Relaxed surfaces of RbAgHfSe3 (Cmcm)

Miller indices refer to the conventional cell with roughly a = 4.0 Å, b = 15.3 Å, c = 10.2 Å. A slab's termination, or an adsorbate's site, needn't be the most stable one. Unless it was free, the lattice is the bulk crystal's, which may come from another functional.

A (130) slab (8 Ag, 8 Hf, 8 Rb and 24 Se atoms), relaxed in r2SCAN+rVV10 with the first 14 atoms held:
48
Lattice="9.5847 0 0 0 10.4517 0 0 0 28.3104" pbc="T T F"
Ag 5.349 2.613 12.143
Ag 6.523 7.839 13.064
Rb 0.56 7.839 13.399
Se 3.966 7.839 13.565
Se 7.391 5.544 13.745
Se 7.391 10.134 13.745
Hf 4.72 0 14.155
Hf 4.72 5.226 14.155
Se 2.048 0.318 14.566
Se 2.048 4.908 14.566
Se 5.473 2.613 14.746
Rb 8.879 2.613 14.912
Ag 2.916 2.613 15.246
Ag 4.091 7.839 16.167
Se 0.891 2.922 7.709
Rb 4.12 2.438 8.536
Se 6.533 4.773 8.507
Se 7.103 0.883 8.558
Ag 0.42 0.727 8.823
Hf 8.356 3.16 9.063
Rb 3.021 7.723 10.148
Ag 8.94 7.701 10.067
Se 6.382 7.941 10.349
Se 9.569 5.305 10.562
Se 0.341 9.866 10.93
Hf 7.259 0.032 11.022
Hf 6.986 5.509 11.052
Se 4.532 0.301 11.462
Se 4.392 4.887 11.505
Se 7.997 2.565 11.592
Rb 1.802 2.56 11.791
Rb 7.637 7.786 16.52
Se 1.442 7.791 16.719
Se 4.907 5.527 16.848
Se 5.048 10.113 16.806
Hf 2.453 0.283 17.258
Hf 2.181 5.258 17.289
Se 9.098 4.64 17.38
Se 9.455 0.079 17.749
Se 3.057 2.715 17.962
Ag 0.5 2.475 18.244
Rb 6.418 2.498 18.163
Hf 1.083 8.386 19.247
Ag 9.02 5.952 19.487
Se 2.336 6.109 19.752
Rb 5.319 7.663 19.774
Se 2.907 9.998 19.803
Se 8.548 8.148 20.601

A (130) slab (8 Ag, 8 Hf, 8 Rb and 24 Se atoms), relaxed in r2SCAN+rVV10 with the first 22 atoms held:
48
Lattice="9.5847 0 0 0 10.4517 0 0 0 27.3895" pbc="T T F"
Rb 7.712 7.839 11.387
Se 1.534 7.839 11.553
Se 4.958 5.544 11.733
Se 4.958 10.134 11.733
Hf 2.287 0 12.143
Hf 2.287 5.226 12.143
Se 9.201 0.318 12.554
Se 9.201 4.908 12.554
Se 3.04 2.613 12.734
Rb 6.447 2.613 12.9
Ag 0.484 2.613 13.234
Ag 1.658 7.839 14.155
Rb 5.28 7.839 14.49
Se 8.686 7.839 14.655
Se 2.526 5.544 14.835
Se 2.526 10.134 14.835
Hf 9.439 0 15.246
Hf 9.439 5.226 15.246
Se 6.768 0.318 15.657
Se 6.768 4.908 15.657
Se 0.608 2.613 15.837
Rb 4.014 2.613 16.002
Rb 0.499 7.839 8.213
Ag 6.456 7.839 8.22
Se 3.9 7.839 8.281
Se 7.261 5.511 8.619
Se 7.261 10.167 8.619
Se 5.261 2.613 8.841
Hf 4.794 5.246 9.196
Hf 4.794 10.432 9.196
Se 2.068 0.288 9.485
Rb 8.892 2.613 9.468
Se 2.068 4.938 9.485
Ag 2.975 2.613 10.127
Ag 4.069 7.839 10.881
Ag 7.658 2.613 16.509
Ag 8.752 7.839 17.263
Se 0.074 5.514 17.905
Rb 2.834 7.839 17.922
Se 0.074 10.163 17.905
Hf 6.932 0.02 18.193
Hf 6.932 5.206 18.193
Se 6.465 7.839 18.549
Se 4.466 0.285 18.77
Se 4.466 4.941 18.77
Se 7.827 2.613 19.108
Rb 1.642 2.613 19.177
Ag 5.271 2.613 19.17

A (010) slab (8 Ag, 8 Hf, 8 Rb and 24 Se atoms), relaxed in r2SCAN+rVV10 with the first 20 atoms held:
48
Lattice="7.885 0 0 0 10.4517 0 0 0 31.0478" pbc="T T F"
Ag 1.971 2.613 12.499
Ag 5.914 2.613 12.499
Se 0 7.839 12.71
Se 3.942 7.839 12.71
Se 1.971 0.318 13.601
Se 5.914 0.318 13.601
Se 1.971 4.908 13.601
Se 5.914 4.908 13.601
Rb 1.971 7.839 15.493
Rb 5.914 7.839 15.493
Rb 0 2.613 15.555
Rb 3.942 2.613 15.555
Se 0 5.544 17.446
Se 3.942 5.544 17.446
Se 0 10.134 17.446
Se 3.942 10.134 17.446
Se 1.971 2.613 18.338
Se 5.914 2.613 18.338
Ag 0 7.839 18.549
Ag 3.942 7.839 18.549
Rb 2.002 2.613 8.322
Rb 7.85 7.839 8.258
Se 5.921 5.525 9.904
Se 1.962 5.552 9.888
Se 1.962 10.125 9.888
Se 5.921 10.153 9.904
Se 3.976 2.613 10.811
Se 7.857 2.613 10.806
Ag 2.015 7.839 11.015
Ag 5.857 7.839 10.989
Hf 3.958 5.227 11.745
Hf 3.958 10.45 11.745
Hf 7.878 0.011 11.764
Hf 7.878 5.215 11.764
Hf 5.898 0.001 19.303
Hf 1.978 5.237 19.283
Hf 5.898 5.225 19.303
Hf 1.978 10.441 19.283
Ag 7.841 2.613 20.033
Ag 3.999 2.613 20.059
Se 2 7.839 20.241
Se 5.88 7.839 20.237
Se 3.935 0.299 21.143
Se 3.935 4.927 21.143
Se 0.009 0.326 21.16
Se 0.009 4.9 21.16
Rb 7.854 7.839 22.725
Rb 2.006 2.613 22.79

A (131) slab (8 Ag, 8 Hf, 8 Rb and 24 Se atoms), relaxed in r2SCAN+rVV10 with the first 17 atoms held:
48
Lattice="9.5847 0 0 2.4325 10.9025 0 0 0 27.0973" pbc="T T F"
Hf 2.287 7.371 11.408
Se 9.201 7.559 11.892
Se 2.526 1.9 12.592
Ag 1.658 4.293 12.593
Se 3.04 9.708 12.718
Hf 9.439 1.478 12.896
Rb 5.28 4.198 12.914
Rb 6.447 9.66 12.877
Se 8.686 4.151 13.073
Se 6.768 1.057 13.199
Ag 10.068 9.565 13.198
Se 2.526 6.3 13.899
Hf 9.439 6.488 14.383
Se 6.768 6.676 14.867
Se 9.678 1.017 15.567
Ag 8.81 3.41 15.568
Se 10.193 8.825 15.692
Se 5.575 6.862 7.257
Ag 4.275 5.258 8.864
Se 2.061 8.395 8.935
Hf 4.62 8.344 8.951
Se 5.468 10.774 9.185
Rb 7.838 5.155 9.558
Rb 8.97 10.812 9.587
Se 4.936 2.896 9.755
Se 1.761 4.998 9.999
Hf 2.491 2.432 10.132
Ag 2.963 10.501 10.205
Se 9.306 1.999 10.256
Se 4.958 7.078 11.121
Rb 4.03 8.771 15.781
Se 4.289 0.117 15.928
Hf 7.034 0.465 15.88
Rb 2.873 3.396 15.988
Se 6.394 3.075 16.517
Se 9.791 5.408 16.751
Ag 7.811 8.576 16.903
Hf 6.945 5.57 17.146
Se 4.478 6.088 17.743
Hf 4.133 0.215 18.499
Se 6.758 0.012 18.57
Ag 5.054 3.762 18.661
Rb 11.192 7.87 18.932
Ag 5.836 8.14 18.926
Rb 9.498 2.114 18.973
Se 4.303 10.058 18.986
Se 7.961 6.892 19.129
Se 3.284 2.302 19.564

A (152) slab (10 Ag, 10 Hf, 10 Rb and 30 Se atoms), relaxed in r2SCAN+rVV10 with the first 20 atoms held:
60
Lattice="12.4112 0 0 6.2618 11.4979 0 0 0 25.6894" pbc="T T F"
Se 5.708 1.931 11.045
Se 2.437 4.447 11.065
Ag 5.038 4.382 11.205
Rb 13.119 10.139 11.189
Rb 8.46 3.87 12.323
Ag 16.542 9.626 12.306
Se 6.731 9.562 12.447
Se 9.61 0.58 12.467
Se 12.741 6.906 12.732
Hf 12.299 0.756 12.845
Hf 15.43 6.505 12.845
Se 5.708 6.103 12.958
Se 2.577 0.932 13.223
Se 11.717 3.448 13.243
Ag 1.907 3.383 13.383
Rb 9.988 9.14 13.367
Rb 5.33 2.871 14.501
Ag 13.411 8.628 14.484
Se 16.012 8.563 14.625
Se 12.741 11.079 14.645
Se 6.919 0.902 7.076
Se 10.426 7.1 7.46
Rb 15.161 5.678 7.813
Ag 4.883 0.02 8.192
Se 3.527 2.439 8.153
Ag 8.533 5.483 8.289
Se 6.56 8.835 8.39
Rb 10.025 0.038 8.621
Hf 6.426 2.785 8.713
Se 5.855 5.424 8.824
Hf 9.014 8.411 8.993
Se 8.892 3.074 9.19
Rb 11.565 4.916 10.067
Ag 7.255 10.664 10.073
Se 9.951 10.49 10.163
Se 12.734 1.585 10.301
Se 15.832 7.892 10.532
Hf 2.988 1.883 10.558
Hf 6.074 7.545 10.743
Se 8.686 6.912 10.978
Se 9.762 6.097 14.711
Hf 12.375 5.465 14.946
Hf 15.46 11.127 15.132
Se 15.028 5.117 15.157
Se 18.126 11.425 15.388
Se 8.498 2.52 15.526
Ag 11.193 2.346 15.617
Rb 6.883 8.094 15.622
Se 9.557 9.936 16.5
Hf 9.435 4.599 16.697
Se 12.594 7.585 16.865
Hf 12.023 10.225 16.977
Rb 2.161 1.474 17.068
Se 11.888 4.175 17.3
Ag 9.915 7.527 17.4
Ag 7.304 1.492 17.497
Se 14.921 10.571 17.536
Rb 15.698 7.332 17.876
Se 8.022 5.909 18.23
Se 5.268 0.61 18.613
